Relaxed point defects in ScGa3N4 (Cm)

Each is one defect in a periodic cell, named by the atoms that it adds and removes. Nearby atoms may have rearranged, and its site needn't be the most stable one. Unless it was free, the lattice is the bulk crystal's, which may come from another functional.

One N vacancy (Ga27N35Sc9, charge +3), relaxed in r2SCAN:
71
Lattice="0 -9.7905 0 9.2368 0 4.9791 -8.6456 -4.8952 4.9909" pbc="T T T"
N 0.117 -8.184 1.189
N 0.137 -4.898 1.207
N 0.116 -1.615 1.19
Ga 1.85 -4.896 2.089
Ga 1.635 -7.801 2.198
Ga 1.636 -1.989 2.197
Ga -1.349 -4.896 2.445
Ga -1.372 -11.413 2.478
Ga -1.371 -8.172 2.479
N -1.219 -9.792 3.525
N 4.768 -8.125 3.549
N -1.214 -6.53 3.514
N 4.737 -4.896 3.508
N -1.215 -3.263 3.516
N 4.768 -1.668 3.548
N 7.278 -9.787 3.922
N -4.535 -13.042 3.97
N 1.418 -11.429 4.023
N -4.525 -9.788 4.002
N 1.419 -8.145 4.025
N -4.532 -6.534 3.971
Ga -5.442 -4.894 4.032
N 1.437 -4.891 4.002
Ga -5.504 -11.407 4.483
Ga 0.445 -9.788 4.515
Ga -5.502 -8.17 4.484
Ga 0.44 -6.492 4.542
Ga 6.424 -4.891 4.493
Ga 0.44 -3.292 4.544
Ga 6.461 -8.072 4.565
Ga 6.462 -1.711 4.567
Sc 3.279 -11.421 4.984
Sc -2.69 -9.793 4.992
Sc 3.28 -8.162 4.986
Sc -2.694 -6.532 4.974
Sc 3.283 -4.897 4.983
Sc -2.697 -3.264 4.974
N -2.571 -11.438 6.185
N 3.398 -9.793 6.182
N -2.57 -8.149 6.186
N 3.402 -6.529 6.195
N -2.504 -4.899 6.16
N 3.401 -3.263 6.194
N 0.169 -13.034 6.496
N -5.786 -11.419 6.487
N 6.134 -11.41 6.502
N 0.158 -9.788 6.48
N -5.785 -8.162 6.488
N 6.135 -8.167 6.5
N 0.168 -6.542 6.494
N 6.128 -4.893 6.476
Ga -0.843 -11.407 7.048
Ga 5.156 -6.542 7.008
Ga -0.744 -4.892 7.009
Ga 5.154 -3.244 7.007
Ga 5.118 -9.789 7.064
Ga -0.841 -8.169 7.05
Ga 1.914 -13.008 7.406
Ga -4.014 -11.42 7.437
Ga 1.919 -9.791 7.415
Ga -4.013 -8.164 7.437
Ga 1.914 -6.576 7.406
Ga -3.42 -4.896 7.776
N 2.052 -11.412 8.498
N 2.053 -8.171 8.498
N 2 -4.897 8.481
N -1.235 -11.397 8.971
N -1.234 -8.176 8.972
Sc 0.587 -11.402 9.938
Sc 0.588 -8.183 9.938
Sc 0.512 -4.898 9.926

One N vacancy (Ga27N35Sc9, charge -3), loosely relaxed in r2SCAN:
71
Lattice="0 -9.7905 0 9.2368 0 4.9791 -8.6456 -4.8952 4.9909" pbc="T T T"
Sc -0.015 -6.572 0.04
Sc -0.005 -3.22 0.031
Sc -0.057 -9.79 0.096
N 0.143 -4.894 1.156
N 0.061 -8.172 1.313
N 0.064 -1.622 1.301
Ga 1.837 -8.16 2.115
Ga 1.861 -4.893 2.055
Ga 1.837 -1.63 2.11
Ga -1.328 -4.887 2.418
Ga -1.453 -11.287 2.65
Ga -1.473 -8.282 2.66
N 4.727 -8.163 3.451
N -1.152 -6.431 3.494
N 4.753 -4.896 3.506
N -1.155 -3.341 3.496
N 4.73 -1.63 3.457
N -4.506 -9.787 4.013
N 1.527 -8.142 4.03
N -4.508 -6.507 3.984
N 1.476 -4.893 3.973
N -4.507 -3.275 3.983
N 1.524 -1.646 4.026
Ga -5.448 -11.418 4.513
Ga 0.319 -9.79 4.532
Ga -5.446 -8.158 4.511
Ga 6.403 -8.151 4.462
Ga 0.502 -6.537 4.482
Ga -5.49 -4.893 4.507
Ga 6.446 -4.893 4.487
Ga 0.502 -3.251 4.483
Ga 6.406 -1.636 4.467
Sc -2.464 -9.792 4.792
Sc -2.617 -6.584 4.912
Sc -2.622 -3.219 4.918
Sc 3.333 -11.414 5.017
Sc 3.341 -8.17 5.022
Sc 3.278 -4.896 4.965
N -2.57 -4.902 6.131
N -2.551 -11.4 6.169
N 3.395 -9.796 6.245
N -2.55 -8.189 6.171
N 3.349 -6.496 6.205
N 3.35 -3.296 6.206
N 5.999 -8.106 6.365
N 6.016 -1.67 6.381
N -5.801 -11.424 6.484
N -5.802 -8.153 6.484
N 0.156 -6.525 6.485
N -5.823 -4.895 6.475
N 6.119 -4.89 6.461
N 0.155 -3.264 6.485
N 0.217 -9.789 6.636
Ga 5.111 -6.513 7.03
Ga -0.856 -4.895 7.035
Ga 5.114 -3.266 7.031
Ga -0.828 -11.399 7.051
Ga 5.194 -9.783 7.078
Ga -0.826 -8.18 7.05
Ga -4.02 -11.41 7.389
Ga -4.019 -8.172 7.389
Ga -4.038 -4.898 7.372
Ga 1.951 -9.795 7.507
Ga 1.899 -6.518 7.457
Ga 1.898 -3.276 7.458
N 2.07 -11.46 8.562
N 2.077 -8.128 8.555
N 2.013 -4.898 8.562
N -1.242 -11.428 8.978
N -1.24 -8.15 8.98
N -1.255 -4.893 8.959

One N vacancy (Ga27N35Sc9, charge +1), loosely relaxed in r2SCAN:
71
Lattice="0 -9.7905 0 9.2368 0 4.9791 -8.6456 -4.8952 4.9909" pbc="T T T"
Sc 0.006 -6.525 0.003
Sc 0.005 -3.271 0.002
N 0.112 -8.164 1.21
N 0.098 -4.899 1.226
N 0.112 -1.636 1.211
Ga 1.853 -8.152 2.073
Ga 1.843 -4.894 2.076
Ga 1.852 -1.637 2.073
Ga -1.363 -8.162 2.453
Ga -1.376 -4.898 2.459
Ga -1.361 -1.633 2.455
N -1.219 -9.792 3.523
N 4.769 -8.168 3.475
N 4.747 -4.896 3.51
N 4.77 -1.626 3.48
N -1.259 -6.531 3.559
N -1.26 -3.268 3.561
N -4.521 -9.789 3.986
N 1.443 -8.152 3.995
N -4.469 -6.524 4.024
N 1.432 -4.893 3.997
N -4.472 -3.262 4.022
N 1.439 -1.633 3.994
Ga -5.481 -11.421 4.506
Ga 0.475 -9.787 4.501
Ga -5.48 -8.156 4.507
Ga 6.443 -8.147 4.501
Ga 0.469 -6.526 4.496
Ga -5.477 -4.894 4.505
Ga 6.436 -4.895 4.505
Ga 0.468 -3.261 4.497
Ga 6.444 -1.642 4.502
Sc -2.688 -9.79 4.966
Sc 3.292 -8.162 4.964
Sc 3.276 -4.899 4.983
Sc -2.673 -3.291 5.048
Sc 3.286 -1.635 4.965
Sc 9.234 -0.003 4.977
Sc -2.667 -6.493 5.05
N -2.566 -11.44 6.176
N 3.392 -9.794 6.168
N -2.567 -8.139 6.174
N 3.394 -6.537 6.19
N 3.397 -3.262 6.188
N -5.806 -11.418 6.487
N 0.162 -9.787 6.484
N -5.806 -8.162 6.487
N 6.118 -8.157 6.474
N 0.125 -6.523 6.477
N -5.786 -4.895 6.484
N 6.114 -4.895 6.484
N 0.13 -3.261 6.477
N 6.121 -1.632 6.476
Ga 5.126 -9.791 7.043
Ga -0.829 -11.405 7.063
Ga -0.83 -8.171 7.064
Ga 5.135 -6.528 7.063
Ga -0.839 -4.892 7.065
Ga 5.136 -3.261 7.062
Ga -4.049 -11.412 7.425
Ga 1.933 -9.79 7.425
Ga -4.048 -8.171 7.425
Ga 1.924 -6.524 7.433
Ga -3.996 -4.898 7.411
Ga 1.926 -3.264 7.433
N 2.062 -11.425 8.502
N 2.062 -8.155 8.501
N 2.07 -4.895 8.508
N -1.239 -11.417 8.976
N -1.24 -8.162 8.975
N -1.252 -4.895 8.96

One N vacancy (Ga27N35Sc9, charge -1), loosely relaxed in r2SCAN:
71
Lattice="0 -9.7905 0 9.2368 0 4.9791 -8.6456 -4.8952 4.9909" pbc="T T T"
N 0.054 -8.14 1.198
N 0.102 -4.9 1.225
N 0.054 -1.658 1.197
N 2.663 -9.791 1.487
Ga 1.791 -8.152 2.07
Ga 1.846 -4.896 2.08
Ga 1.791 -1.639 2.068
Ga -1.387 -8.147 2.47
Ga -1.363 -4.899 2.485
Ga -1.387 -1.649 2.471
N -1.221 -9.793 3.528
N 4.748 -8.189 3.474
N 4.742 -4.895 3.505
N 4.753 -1.6 3.471
N -1.264 -6.527 3.573
N -1.263 -3.27 3.571
N -4.502 -9.788 3.999
N 1.43 -8.151 3.993
N -4.472 -6.52 4.022
N 1.434 -4.894 4.002
N -4.471 -3.264 4.02
N 1.431 -1.637 3.992
Ga -5.457 -11.431 4.519
Ga 0.476 -9.789 4.505
Ga 6.441 -8.182 4.465
Ga -5.457 -8.146 4.52
Ga 0.456 -6.526 4.527
Ga 6.43 -4.892 4.504
Ga 0.456 -3.262 4.525
Ga 6.445 -1.601 4.464
Ga -5.457 -4.892 4.55
Sc 3.292 -8.166 4.947
Sc 3.292 -1.628 4.944
Sc -2.673 -9.792 4.991
Sc 3.28 -4.897 4.984
Sc -2.66 -3.404 5.15
Sc -2.661 -6.382 5.153
N -2.554 -11.457 6.185
N 3.39 -9.795 6.172
N -2.553 -8.126 6.183
N 3.424 -6.539 6.177
N 3.424 -3.256 6.176
N 0.228 -13.003 6.5
N -5.812 -11.425 6.498
N 0.167 -9.789 6.492
N -5.811 -8.157 6.499
N 6.112 -8.164 6.468
N 0.23 -6.574 6.502
N 6.129 -4.895 6.488
N 6.115 -1.625 6.468
Ga -0.87 -4.894 6.892
Ga 5.124 -9.791 7.048
Ga -0.808 -11.423 7.063
Ga -0.807 -8.153 7.063
Ga 5.145 -6.528 7.076
Ga 5.146 -3.26 7.075
Ga -4.051 -4.894 7.214
Ga -4.042 -11.437 7.433
Ga 1.941 -9.793 7.436
Ga -4.04 -8.145 7.433
Ga 1.961 -6.532 7.438
Ga 1.96 -3.261 7.437
N 2.086 -11.42 8.522
N 2.087 -8.165 8.521
N 2.097 -4.896 8.5
N -1.212 -4.891 8.914
N -1.251 -11.415 8.974
N -1.25 -8.16 8.974
Sc 0.585 -11.415 9.961
Sc 0.585 -8.174 9.962
Sc 0.609 -4.898 9.952

One N vacancy (Ga27N35Sc9, charge +2, atomic moments summing to 0.5 μB), relaxed in r2SCAN:
71
Lattice="0 -9.7905 0 9.2368 0 4.9791 -8.6456 -4.8952 4.9909" pbc="T T T"
Sc 0.017 -9.794 0.046
N 0.097 -8.146 1.219
N 0.091 -4.899 1.228
N 0.096 -1.653 1.22
Ga 1.828 -8.124 2.075
Ga 1.837 -4.894 2.071
Ga 1.827 -1.666 2.075
Ga 4.443 -9.791 2.524
Ga -1.377 -8.16 2.458
Ga -1.379 -4.897 2.46
Ga -1.377 -1.635 2.46
N -1.215 -9.792 3.517
N 4.777 -8.171 3.451
N 4.744 -4.896 3.505
N 4.778 -1.621 3.452
N -1.269 -6.53 3.569
N -1.27 -3.267 3.571
N -4.516 -9.788 3.979
N 1.449 -8.15 3.997
N -4.475 -6.521 4.024
N 1.427 -4.893 3.994
N -4.48 -3.263 4.021
N 1.447 -1.636 3.997
Ga -5.481 -11.412 4.506
Ga 0.478 -9.788 4.498
Ga -5.479 -8.164 4.506
Ga 6.454 -8.145 4.492
Ga 0.47 -6.527 4.483
Ga -5.486 -4.894 4.489
Ga 6.432 -4.893 4.504
Ga 0.469 -3.261 4.484
Ga 6.454 -1.642 4.492
Sc -2.684 -13.079 5.045
Sc -2.683 -9.791 4.956
Sc 3.294 -8.152 4.973
Sc -2.675 -6.5 5.05
Sc 3.273 -4.899 4.978
Sc 3.291 -1.645 4.972
N -2.567 -11.445 6.169
N 3.39 -9.795 6.158
N -2.568 -8.139 6.168
N 3.407 -6.533 6.189
N 3.407 -3.266 6.187
N -5.81 -11.414 6.484
N 0.16 -9.789 6.481
N -5.809 -8.165 6.484
N 6.115 -8.158 6.46
N 0.143 -6.538 6.47
N -5.843 -4.894 6.469
N 6.117 -4.894 6.481
N 0.147 -3.247 6.471
N 6.117 -1.629 6.461
Ga 5.124 -9.79 7.037
Ga -0.833 -11.397 7.061
Ga -0.834 -8.182 7.061
Ga 5.147 -6.525 7.06
Ga 5.146 -3.262 7.058
Ga -0.554 -4.892 7.179
Ga -4.055 -11.399 7.408
Ga 1.931 -9.791 7.421
Ga -4.055 -8.184 7.408
Ga 1.959 -6.549 7.437
Ga 1.961 -3.242 7.437
N 2.065 -11.418 8.502
N 2.066 -8.163 8.502
N 2.043 -4.896 8.497
N -1.246 -11.416 8.967
N -1.246 -8.161 8.967
N -1.233 -4.894 8.952
Sc 0.59 -11.414 9.968
Sc 0.59 -8.173 9.967

One N vacancy (Ga27N35Sc9, charge -2, atomic moments summing to 0.7 μB), loosely relaxed in r2SCAN:
71
Lattice="0 -9.7905 0 9.2368 0 4.9791 -8.6456 -4.8952 4.9909" pbc="T T T"
Sc -0.004 -6.571 0.032
Sc -0.007 -3.237 0.025
Sc -0.043 -9.804 0.072
N 0.138 -4.907 1.167
N 0.084 -8.183 1.298
N 0.048 -1.633 1.284
Ga 1.858 -8.148 2.099
Ga 1.86 -4.889 2.061
Ga 1.815 -1.616 2.1
Ga -1.337 -4.904 2.418
Ga -1.494 -11.345 2.605
Ga -1.364 -8.266 2.649
N 4.752 -8.154 3.485
N -1.168 -6.46 3.51
N 4.753 -4.892 3.506
N -1.179 -3.352 3.503
N 4.718 -1.632 3.465
N 1.443 -11.373 4.019
N -4.49 -9.785 4.009
N 1.528 -8.103 4.017
N -4.506 -6.516 3.998
N 1.472 -4.869 3.981
N -4.517 -3.276 3.977
Ga -5.449 -11.415 4.508
Ga 0.356 -9.696 4.52
Ga -5.455 -8.162 4.514
Ga 6.433 -8.163 4.499
Ga 0.499 -6.504 4.496
Ga -5.489 -4.895 4.51
Ga 6.445 -4.895 4.488
Ga 0.48 -3.237 4.489
Ga 6.401 -1.645 4.464
Sc -2.483 -9.8 4.807
Sc -2.634 -6.555 4.949
Sc -2.645 -3.222 4.925
Sc 3.288 -11.417 4.992
Sc 3.33 -8.169 5.009
Sc 3.286 -4.909 4.97
N -2.55 -11.387 6.163
N 3.394 -9.804 6.222
N -2.559 -8.185 6.163
N 3.383 -6.519 6.209
N -2.571 -4.885 6.152
N 3.345 -3.291 6.186
N 6.016 -1.688 6.378
N -5.79 -11.418 6.484
N 6.089 -8.156 6.453
N -5.816 -8.144 6.489
N 0.161 -6.518 6.488
N -5.817 -4.888 6.484
N 6.117 -4.907 6.463
N 0.155 -3.257 6.489
N 0.196 -9.782 6.586
Ga -0.836 -8.167 7.049
Ga -0.849 -4.887 7.045
Ga 5.102 -3.283 7.024
Ga -0.83 -11.403 7.056
Ga 5.169 -9.817 7.065
Ga 5.136 -6.539 7.053
Ga -4.012 -11.407 7.402
Ga -4.03 -8.17 7.39
Ga -4.037 -4.891 7.395
Ga 1.941 -9.796 7.482
Ga 1.913 -6.526 7.453
Ga 1.903 -3.275 7.452
N 2.071 -11.448 8.546
N 2.072 -8.144 8.541
N 2.025 -4.902 8.548
N -1.237 -11.429 8.983
N -1.241 -8.156 8.973
N -1.252 -4.903 8.968

One Sc vacancy (Ga27N36Sc8, charge -3), loosely relaxed in r2SCAN:
71
Lattice="0 -9.7905 0 9.2368 0 4.9791 -8.6456 -4.8952 4.9909" pbc="T T T"
N 0.105 -4.896 1.146
N 0.124 -8.111 1.241
N 0.125 -1.681 1.24
Ga 1.802 -8.197 2.034
Ga 1.822 -4.891 2.036
Ga 1.802 -1.59 2.033
Ga -1.31 -8.183 2.405
Ga -1.324 -4.893 2.432
Ga -1.31 -1.601 2.403
N -1.225 -9.789 3.55
N 4.74 -8.144 3.521
N -1.23 -6.518 3.53
N 4.739 -4.894 3.521
N -1.231 -3.267 3.529
N 4.741 -1.645 3.522
N -4.518 -13.053 4.002
N 1.443 -11.411 4.011
N -4.517 -9.785 3.996
N 7.319 -9.785 3.955
N 1.445 -8.159 4.01
N -4.516 -6.518 4.003
N 7.381 -6.524 3.988
N 1.433 -4.889 3.977
N 7.38 -3.259 3.986
Ga -5.486 -11.427 4.507
Ga 0.472 -9.785 4.511
Ga 6.48 -8.202 4.507
Ga -5.485 -8.146 4.507
Ga 0.463 -6.529 4.501
Ga -5.587 -4.892 4.514
Ga 6.445 -4.892 4.501
Ga 0.462 -3.25 4.501
Ga 6.482 -1.58 4.505
Sc -2.688 -9.79 4.985
Sc 3.283 -8.159 4.972
Sc -2.685 -6.518 4.985
Sc 3.268 -4.894 4.98
Sc -2.686 -3.272 4.984
Sc 3.282 -1.63 4.972
N -2.57 -11.421 6.196
N 3.407 -9.791 6.183
N -2.568 -8.162 6.195
N 3.411 -6.533 6.166
N -2.55 -4.896 6.182
N 3.41 -3.257 6.168
N -5.796 -11.418 6.487
N 0.159 -9.788 6.501
N -5.793 -8.156 6.488
N 6.121 -8.154 6.498
N 0.162 -6.529 6.482
N -5.761 -4.893 6.514
N 6.126 -4.891 6.486
N 0.161 -3.255 6.483
N 6.121 -1.627 6.497
Ga -0.834 -11.429 7.071
Ga 5.142 -9.786 7.053
Ga -0.833 -8.146 7.07
Ga 5.131 -6.526 7.062
Ga -0.804 -4.893 7.142
Ga 5.131 -3.256 7.062
Ga -4.048 -11.426 7.441
Ga 1.935 -9.79 7.44
Ga -4.045 -8.153 7.441
Ga -4.006 -4.894 7.449
Ga 1.925 -6.483 7.463
Ga 1.923 -3.308 7.464
N 2.086 -11.424 8.479
N 2.086 -8.157 8.48
N 2.083 -4.895 8.45
Sc 0.598 -11.524 9.958
Sc 0.597 -8.059 9.957

One Sc vacancy (Ga27N36Sc8, charge -2, atomic moments summing to 0.7 μB), loosely relaxed in r2SCAN:
71
Lattice="0 -9.7905 0 9.2368 0 4.9791 -8.6456 -4.8952 4.9909" pbc="T T T"
N 0.104 -8.103 1.236
N 0.115 -4.892 1.174
N 0.096 -1.675 1.225
Ga 1.784 -8.198 2.017
Ga 1.839 -4.888 2.045
Ga 1.777 -1.582 2.015
Ga -1.308 -8.183 2.418
Ga -1.323 -4.892 2.444
Ga -1.309 -1.604 2.417
N -1.222 -9.788 3.55
N 4.766 -8.163 3.522
N -1.233 -6.515 3.545
N 4.747 -4.896 3.52
N -1.235 -3.269 3.546
N 4.761 -1.631 3.522
N 1.44 -11.408 3.997
N -4.509 -9.785 3.991
N 1.444 -8.162 4
N -4.519 -6.512 4.01
N 7.395 -6.522 3.986
N 1.44 -4.889 3.985
N -4.518 -3.269 4.01
N 7.391 -3.266 3.984
Ga -5.479 -11.425 4.505
Ga 0.474 -9.785 4.51
Ga -5.481 -8.147 4.505
Ga 6.453 -8.121 4.542
Ga 0.471 -6.532 4.491
Ga -5.613 -4.892 4.509
Ga 6.447 -4.895 4.507
Ga 0.469 -3.247 4.491
Ga 6.448 -1.667 4.541
Sc -8.621 -11.499 4.986
Sc -2.684 -9.792 4.986
Sc 3.277 -8.161 4.969
Sc -8.627 -8.079 4.983
Sc -2.688 -6.517 4.996
Sc 3.274 -4.894 4.985
Sc -2.69 -3.275 4.998
Sc 3.273 -1.628 4.969
N -2.562 -11.424 6.199
N 3.406 -9.791 6.179
N -2.563 -8.161 6.197
N 3.413 -6.538 6.168
N -2.533 -4.898 6.23
N 3.414 -3.251 6.167
N -5.788 -11.422 6.487
N 0.164 -9.788 6.501
N 6.123 -8.154 6.499
N -5.791 -8.148 6.486
N 0.176 -6.539 6.48
N -5.78 -4.892 6.502
N 6.13 -4.892 6.488
N 0.175 -3.247 6.481
N 6.122 -1.63 6.499
Ga -0.825 -11.424 7.065
Ga 5.136 -9.787 7.053
Ga -0.826 -8.154 7.064
Ga 5.128 -6.518 7.071
Ga -0.748 -4.894 7.051
Ga 5.127 -3.265 7.071
Ga -4.043 -11.426 7.435
Ga 1.939 -9.79 7.444
Ga -4.043 -8.156 7.434
Ga -4.048 -4.897 7.431
Ga 1.934 -6.49 7.465
Ga 1.934 -3.296 7.464
N 2.043 -4.891 8.45
N 2.094 -11.422 8.479
N 2.092 -8.155 8.479
N -1.404 -4.897 8.887

One Ga vacancy (Ga26N36Sc9, charge -3), loosely relaxed in r2SCAN:
71
Lattice="0 -9.7905 0 9.2368 0 4.9791 -8.6456 -4.8952 4.9909" pbc="T T T"
Sc 0.192 -0.006 0.114
N 0.047 -8.085 1.226
N 0.111 -4.9 1.228
N 0.047 -1.717 1.227
Ga 1.84 -8.163 2.053
Ga 1.859 -4.896 2.073
Ga 1.84 -1.629 2.054
Ga -1.383 -8.147 2.47
Ga -1.365 -4.9 2.479
Ga -1.383 -1.653 2.472
N -1.216 -9.794 3.528
N -1.241 -6.529 3.545
N 4.752 -4.901 3.486
N -1.241 -3.272 3.547
N 4.762 -8 3.643
N 4.761 -1.805 3.65
N -4.527 -9.79 4.004
N 1.426 -8.153 3.972
N -4.535 -6.521 3.979
N 1.443 -4.896 3.998
N -4.535 -3.268 3.98
N 1.425 -1.638 3.973
N 7.502 -0.001 4.047
Ga -5.483 -11.433 4.512
Ga 0.484 -9.791 4.491
Ga 6.435 -8.183 4.476
Ga -5.482 -8.148 4.512
Ga 0.457 -6.53 4.51
Ga -5.514 -4.895 4.48
Ga 6.426 -4.897 4.474
Ga 0.457 -3.264 4.511
Ga 6.435 -1.607 4.477
Sc 3.306 -8.174 4.933
Sc 3.301 -1.625 4.937
Sc -2.687 -9.795 4.987
Sc -2.712 -6.493 5.049
Sc 3.309 -4.901 4.96
Sc -2.713 -3.306 5.051
N -2.402 -4.901 6.104
N -2.549 -11.404 6.194
N 3.407 -9.794 6.199
N -2.548 -8.186 6.195
N 3.392 -6.529 6.175
N -6.254 -4.896 6.232
N 3.393 -3.274 6.176
N -5.798 -11.423 6.489
N 0.182 -9.792 6.48
N -5.798 -8.16 6.489
N 6.121 -8.165 6.506
N 0.185 -6.555 6.487
N 6.12 -4.896 6.473
N 0.183 -3.241 6.488
N 6.12 -1.627 6.506
Ga 5.12 -6.539 7.041
Ga 5.12 -3.254 7.041
Ga -0.825 -11.422 7.057
Ga 5.128 -9.792 7.054
Ga -0.825 -8.162 7.058
Ga -0.826 -4.899 7.095
Ga 1.945 -9.793 7.424
Ga 1.929 -6.535 7.407
Ga 1.929 -3.262 7.408
Ga -4.017 -11.456 7.462
Ga -4.016 -8.136 7.462
N 2.044 -4.898 8.42
N 2.068 -11.425 8.506
N 2.068 -8.162 8.506
N -1.217 -11.404 8.973
N -1.219 -8.177 8.973
Sc 0.586 -11.411 9.963
Sc 0.585 -8.179 9.963

One Ga vacancy (Ga26N36Sc9, charge -2, atomic moments summing to 0.7 μB), loosely relaxed in r2SCAN:
71
Lattice="0 -9.7905 0 9.2368 0 4.9791 -8.6456 -4.8952 4.9909" pbc="T T T"
Sc 0.201 -0.007 0.113
N 0.047 -8.086 1.223
N 0.11 -4.902 1.229
N 0.046 -1.72 1.223
Ga 1.832 -8.164 2.05
Ga 1.853 -4.898 2.078
Ga 1.831 -1.634 2.051
Ga -1.383 -8.145 2.469
Ga -1.365 -4.902 2.48
Ga -1.382 -1.657 2.47
N -1.212 -9.796 3.517
N -1.245 -6.53 3.549
N 4.742 -4.898 3.512
N -1.246 -3.273 3.55
N 4.796 -7.974 3.637
N 4.796 -1.822 3.634
N -4.531 -9.791 3.993
N 7.507 -9.788 4.046
N 1.43 -8.153 3.975
N -4.531 -6.522 3.984
N 1.437 -4.896 4
N -4.532 -3.269 3.984
N 1.428 -1.641 3.975
Ga -5.484 -11.434 4.506
Ga 0.48 -9.792 4.489
Ga 6.482 -8.177 4.498
Ga -5.483 -8.149 4.505
Ga 0.453 -6.529 4.511
Ga -5.509 -4.897 4.487
Ga 6.434 -4.895 4.492
Ga 0.451 -3.265 4.513
Ga 6.485 -1.606 4.497
Sc 3.286 -8.171 4.946
Sc 3.28 -1.623 4.948
Sc -2.686 -9.795 4.966
Sc 3.284 -4.9 4.977
Sc -2.711 -6.488 5.053
Sc -2.713 -3.313 5.056
N -2.551 -11.399 6.187
N 3.396 -9.793 6.185
N -2.55 -8.192 6.187
N 3.394 -6.541 6.173
N -2.437 -4.901 6.152
N 3.395 -3.256 6.171
N -6.233 -4.9 6.25
N 0.178 -13.032 6.489
N -5.8 -11.422 6.489
N 0.177 -9.793 6.477
N -5.798 -8.165 6.489
N 6.115 -8.164 6.497
N 0.179 -6.552 6.488
N 6.116 -4.897 6.478
N 6.114 -1.629 6.496
Ga 5.124 -9.792 7.048
Ga -0.826 -11.42 7.055
Ga -0.825 -8.164 7.054
Ga 5.122 -6.537 7.051
Ga -0.822 -4.897 7.09
Ga 5.122 -3.258 7.05
Ga -4.021 -11.431 7.423
Ga 1.934 -9.792 7.424
Ga -4.021 -8.159 7.42
Ga 1.924 -6.536 7.411
Ga 1.924 -3.259 7.41
N 2.052 -4.897 8.417
N 2.069 -11.422 8.5
N 2.068 -8.163 8.501
N -1.22 -11.398 8.973
N -1.224 -8.178 8.972
Sc 0.591 -11.409 9.962
Sc 0.589 -8.185 9.961

One interstitial N atom (Ga27N37Sc9, charge +1), loosely relaxed in r2SCAN:
73
Lattice="0 -9.7905 0 9.2368 0 4.9791 -8.6456 -4.8952 4.9909" pbc="T T T"
N 0.121 -8.19 1.2
N 0.121 -1.653 1.2
N 0.177 -4.92 1.255
Ga 1.99 -4.914 1.78
Ga 1.846 -8.203 2.071
Ga 1.846 -1.628 2.07
Ga -1.366 -8.206 2.421
Ga -1.342 -4.92 2.447
Ga -1.368 -1.635 2.42
N 4.854 -4.922 3.45
N -1.247 -9.815 3.511
N 4.742 -8.178 3.52
N -1.245 -6.559 3.504
N -1.247 -3.28 3.501
N 4.743 -1.663 3.52
N 1.412 -11.364 3.979
N -4.526 -9.812 3.976
N 1.411 -8.26 3.98
N -4.515 -6.54 4.002
N -4.517 -3.291 4
N 1.775 -5.557 4.145
N 1.786 -4.289 4.1
Ga -5.475 -11.457 4.457
Ga 0.437 -9.814 4.502
Ga -5.474 -8.168 4.455
Ga 6.433 -8.187 4.497
Ga 0.341 -6.788 4.549
Ga -5.495 -4.916 4.503
Ga 6.515 -4.92 4.466
Ga 0.346 -3.053 4.536
Ga 6.435 -1.649 4.496
Sc -8.63 -11.454 4.995
Sc -2.696 -9.817 4.979
Sc -8.631 -8.178 4.995
Sc 3.248 -8.158 4.963
Sc -2.699 -6.547 4.992
Sc -2.699 -3.298 4.991
Sc 3.25 -1.68 4.962
Sc 3.62 -4.923 5.079
N -2.539 -11.458 6.176
N 3.387 -9.816 6.155
N -2.539 -8.178 6.178
N 3.429 -6.588 6.243
N -2.569 -4.923 6.199
N 3.429 -3.255 6.239
N -5.759 -11.471 6.465
N 0.158 -9.814 6.49
N 6.128 -8.193 6.473
N -5.758 -8.15 6.463
N 0.16 -6.565 6.491
N -5.792 -4.915 6.485
N 6.114 -4.92 6.451
N 0.164 -3.277 6.482
N 6.128 -1.644 6.472
Ga 5.114 -9.814 7.028
Ga -0.828 -11.436 7.073
Ga -0.83 -8.195 7.076
Ga 5.16 -6.583 7.081
Ga -0.839 -4.919 7.052
Ga 5.161 -3.256 7.078
Ga -3.996 -11.46 7.43
Ga 1.931 -9.816 7.415
Ga -3.996 -8.172 7.433
Ga 1.936 -6.554 7.432
Ga -4.037 -4.92 7.447
Ga 1.936 -3.287 7.429
N 2.055 -11.442 8.505
N 2.056 -8.19 8.506
N 2.055 -4.92 8.495
N -1.213 -11.462 8.985
N -1.214 -8.167 8.987
N -1.244 -4.917 8.968
Sc 0.589 -4.921 9.951
